Relaxed structures: P63/mmc InGaO3(0001) on P63/mmc AgCoO2(0001)

6 cells of InGaO3(0001) on 8 of AgCoO2(0001), with [01-10] along [1-210]; the film is strained by −0.8% and −0.8% in the plane and +0.9% along its normal. The learned potential PET-MAD placed the film on the substrate, for up to three pairs of terminations. DFT then relaxed up to 6 Å on each side of the interface, with the rest of the substrate held and the rest of the film rigid, and the same atoms of each slab alone.

The interface (32 Ag, 32 Co, 18 Ga, 18 In and 118 O atoms), relaxed in r2SCAN+rVV10:
218
Lattice="2.8529 4.9414 0 -8.5588 4.9414 0 0 0 60.48" pbc="T T F"
Ag -7.125 5.61 7.764
Ag -4.272 5.61 7.764
Ag -1.419 5.61 7.764
Ag 1.434 5.61 7.764
O 0 1.622 9.447
O -5.706 6.564 9.447
O -2.853 6.564 9.447
O 0 6.564 9.447
O -7.132 4.153 9.489
O -4.279 4.153 9.489
O -1.426 4.153 9.489
O 1.427 4.153 9.489
Co -0.002 0.002 10.444
Co -4.281 2.477 10.389
Co -1.428 2.477 10.389
Co 1.425 2.477 10.389
Co -5.707 4.943 10.444
Co -2.854 4.943 10.444
Co -0.002 4.943 10.444
Co -4.281 7.418 10.389
O -1.428 0.843 11.368
O -2.854 3.282 11.351
O -0.001 3.282 11.351
O -7.134 5.784 11.368
O -4.281 5.784 11.368
O -1.428 5.784 11.368
O -5.707 8.223 11.351
O -2.854 8.223 11.351
Ag -1.426 0.824 13.46
Ag -5.706 3.294 13.46
Ag -2.853 3.294 13.46
Ag 0 3.294 13.46
Ag -7.132 5.765 13.46
Ag -4.279 5.765 13.46
Ag -1.427 5.765 13.46
Ag -5.706 8.236 13.46
O -1.426 0.824 15.562
O -5.706 3.294 15.562
O -2.853 3.294 15.562
O 0 3.294 15.562
O -7.132 5.765 15.562
O -4.279 5.765 15.562
O -1.427 5.765 15.562
O -5.706 8.236 15.562
Co 0 0 16.521
Co -4.279 2.471 16.521
Co -1.426 2.471 16.521
Co 1.426 2.471 16.521
Co -5.706 4.941 16.521
Co -2.853 4.941 16.521
Co 0 4.941 16.521
Co -4.279 7.412 16.521
O -2.853 1.647 17.48
O 0 1.647 17.48
O -7.132 4.118 17.48
O -4.279 4.118 17.48
O -1.427 4.118 17.48
O 1.426 4.118 17.48
O -5.706 6.589 17.48
O -2.853 6.589 17.48
Ag -2.853 1.647 19.581
Ag 0 1.647 19.581
Ag -7.132 4.118 19.581
Ag -4.279 4.118 19.581
Ag -1.427 4.118 19.581
Ag 1.426 4.118 19.581
Ag -5.706 6.589 19.581
Ag -2.853 6.589 19.581
O -2.853 1.647 21.683
O 0 1.647 21.683
O -7.132 4.118 21.683
O -4.279 4.118 21.683
O -1.427 4.118 21.683
O 1.426 4.118 21.683
O -5.706 6.589 21.683
O -2.853 6.589 21.683
Co 0 0 22.642
Co -4.279 2.471 22.642
Co -1.426 2.471 22.642
Co 1.426 2.471 22.642
Co -5.706 4.941 22.642
Co -2.853 4.941 22.642
Co 0 4.941 22.642
Co -4.279 7.412 22.642
O -1.426 0.824 23.601
O -5.706 3.294 23.601
O -2.853 3.294 23.601
O 0 3.294 23.601
O -7.132 5.765 23.601
O -4.279 5.765 23.601
O -1.427 5.765 23.601
O -5.706 8.236 23.601
Ag -1.426 0.824 25.703
Ag -5.706 3.294 25.703
Ag -2.853 3.294 25.703
Ag 0 3.294 25.703
Ag -7.132 5.765 25.703
Ag -4.279 5.765 25.703
Ag -1.427 5.765 25.703
Ag -5.706 8.236 25.703
O -2.849 3.279 27.801
O -0.002 3.278 27.799
O -7.138 5.75 27.812
O -4.286 5.743 27.8
O -1.426 5.75 27.796
O 1.434 5.755 27.805
O -5.712 8.242 27.799
O -2.849 8.231 27.797
Co -4.285 7.414 28.736
Co -4.275 2.472 28.753
Co -1.419 2.466 28.76
Co 1.42 2.465 28.751
Co -5.712 4.911 28.792
Co -2.856 4.909 28.771
Co 0.002 4.917 28.756
Co -5.705 9.872 28.795
O -0.004 1.664 29.726
O -4.279 4.093 29.677
O -1.41 4.096 29.692
O 1.411 4.096 29.697
O -5.707 6.602 29.686
O -2.856 6.582 29.66
O 0.009 6.576 29.691
O -4.285 9.027 29.695
Ag -5.713 7.457 31.594
Ag 0.018 2.75 31.703
Ag 0.095 6.058 31.692
Ag -2.845 6.823 31.663
O -5.743 8.372 33.505
O -0.017 5.475 33.709
O -2.835 7.109 33.703
Ga 0.944 3.724 33.858
Ga -4.282 7.938 34.489
Ga -1.352 6.402 34.562
O -7.184 4.525 35.713
O 1.136 3.339 35.793
O -4.369 3.006 35.853
O -1.693 5.103 35.933
O -4.507 6.662 35.931
O -1.633 1.628 35.972
In -5.413 4.866 36.808
In 0.238 1.64 36.858
In -2.538 3.271 36.943
In 0.264 4.968 36.993
In -5.505 8.201 37.112
In -2.623 6.573 37.225
O -0.661 3.313 38.041
O -3.615 4.859 38.021
O 2.198 4.929 38.044
O -6.462 6.485 37.966
O -0.678 6.58 38.115
O -3.546 8.257 38.086
O 0.25 1.62 40.014
O -2.603 3.267 40.014
Ga -0.701 3.267 40.014
O -5.456 4.914 40.014
Ga -3.554 4.914 40.014
O 0.25 4.914 40.014
Ga 2.152 4.914 40.014
Ga -6.407 6.561 40.014
O -2.603 6.561 40.014
Ga -0.701 6.561 40.014
O -5.456 8.208 40.014
Ga -3.554 8.208 40.014
O -0.7 3.266 41.979
O -3.553 4.913 41.979
O 2.153 4.913 41.979
O -6.406 6.56 41.979
O -0.7 6.56 41.979
O -3.553 8.207 41.979
In 0.252 1.619 43.046
In -2.601 3.266 43.046
In -5.454 4.913 43.046
In 0.252 4.913 43.046
In -2.601 6.56 43.046
In -5.454 8.207 43.046
O -1.651 1.619 44.114
O -4.503 3.266 44.114
O 1.202 3.266 44.114
O -7.356 4.913 44.114
O -1.651 4.913 44.114
O -4.503 6.561 44.114
Ga -1.651 1.619 46.079
O 0.251 1.619 46.078
Ga -4.504 3.267 46.079
O -2.602 3.266 46.078
Ga 1.202 3.267 46.079
Ga -7.357 4.914 46.079
O -5.455 4.913 46.078
Ga -1.651 4.914 46.079
O 0.251 4.913 46.078
Ga -4.504 6.561 46.079
O -2.602 6.561 46.078
O -5.455 8.208 46.078
O -1.65 1.623 48.003
O -4.503 3.27 48.003
O -7.356 4.917 48.003
O 1.196 3.258 48.083
O -1.657 4.905 48.083
O -4.51 6.553 48.083
In 0.233 1.589 49.019
In -2.62 3.236 49.019
In -5.473 4.883 49.019
In 0.272 4.952 49.189
In -2.581 6.599 49.189
In -5.434 8.246 49.189
O -0.728 3.218 50.229
O -3.581 4.865 50.229
O 2.179 4.959 50.154
O -6.434 6.513 50.229
O -0.674 6.606 50.154
O -3.527 8.253 50.154
Ga -0.943 2.845 52
Ga -3.796 4.492 52
Ga -6.649 6.139 52
O 0.445 1.953 52.716
O -2.408 3.6 52.716
O -5.261 5.248 52.716

The strained slab of P63/mmc InGaO3(0001) alone (18 Ga, 18 In and 54 O atoms), relaxed in r2SCAN+rVV10:
90
Lattice="2.8529 4.9414 0 -8.5588 4.9414 0 0 0 33.6" pbc="T T F"
O 0.07 4.598 7.156
O -2.783 6.245 7.155
O -5.636 7.892 7.155
Ga 1.462 3.715 7.866
Ga -1.391 5.362 7.866
Ga -4.244 7.009 7.866
O 1.22 3.296 9.621
O -1.633 4.943 9.621
O -4.486 6.59 9.621
O -1.69 1.55 9.687
O -4.543 3.197 9.687
O -7.396 4.844 9.687
In 0.22 1.563 10.656
In -2.633 3.21 10.656
In -5.486 4.857 10.657
In 0.258 4.924 10.836
In -2.595 6.571 10.836
In -5.447 8.218 10.836
O -0.706 3.255 11.768
O -3.558 4.901 11.768
O 2.143 4.894 11.848
O -6.412 6.549 11.768
O -0.71 6.541 11.849
O -3.563 8.188 11.849
O 0.245 1.607 13.771
O -2.608 3.255 13.771
Ga -0.706 3.255 13.772
O -5.461 4.902 13.771
Ga -3.559 4.902 13.772
O 0.245 4.902 13.771
Ga 2.147 4.902 13.772
Ga -6.412 6.549 13.772
O -2.608 6.549 13.771
Ga -0.706 6.549 13.772
O -5.461 8.196 13.771
Ga -3.559 8.196 13.772
O -0.705 3.254 15.737
O -3.558 4.901 15.737
O 2.148 4.901 15.737
O -6.41 6.548 15.737
O -0.705 6.548 15.737
O -3.558 8.195 15.737
In 0.247 1.607 16.804
In -2.606 3.254 16.804
In -5.459 4.901 16.804
In 0.247 4.901 16.804
In -2.606 6.548 16.804
In -5.459 8.195 16.804
O -1.655 1.607 17.872
O -4.508 3.254 17.872
O 1.198 3.254 17.872
O -7.361 4.901 17.872
O -1.655 4.901 17.872
O -4.508 6.548 17.872
Ga -1.656 1.607 19.837
O 0.247 1.607 19.836
Ga -4.509 3.254 19.837
O -2.606 3.254 19.836
Ga 1.197 3.254 19.837
Ga -7.362 4.902 19.837
O -5.459 4.901 19.836
Ga -1.656 4.902 19.837
O 0.247 4.901 19.836
Ga -4.509 6.549 19.837
O -2.606 6.548 19.836
O -5.459 8.196 19.836
O -1.655 1.611 21.761
O 1.191 3.246 21.84
O -4.508 3.258 21.761
O -7.361 4.905 21.761
O -1.662 4.893 21.84
O -4.515 6.54 21.84
In 0.228 1.577 22.777
In -2.625 3.224 22.777
In -5.478 4.871 22.777
In 0.267 4.939 22.947
In -2.586 6.587 22.947
In -5.439 8.234 22.947
O 2.174 4.947 23.912
O -0.679 6.594 23.912
O -3.532 8.241 23.912
O -0.733 3.206 23.986
O -3.586 4.853 23.986
O -6.439 6.5 23.986
Ga -0.948 2.833 25.757
Ga -3.801 4.48 25.757
Ga -6.654 6.127 25.757
O 0.44 1.941 26.474
O -2.413 3.588 26.474
O -5.266 5.236 26.474
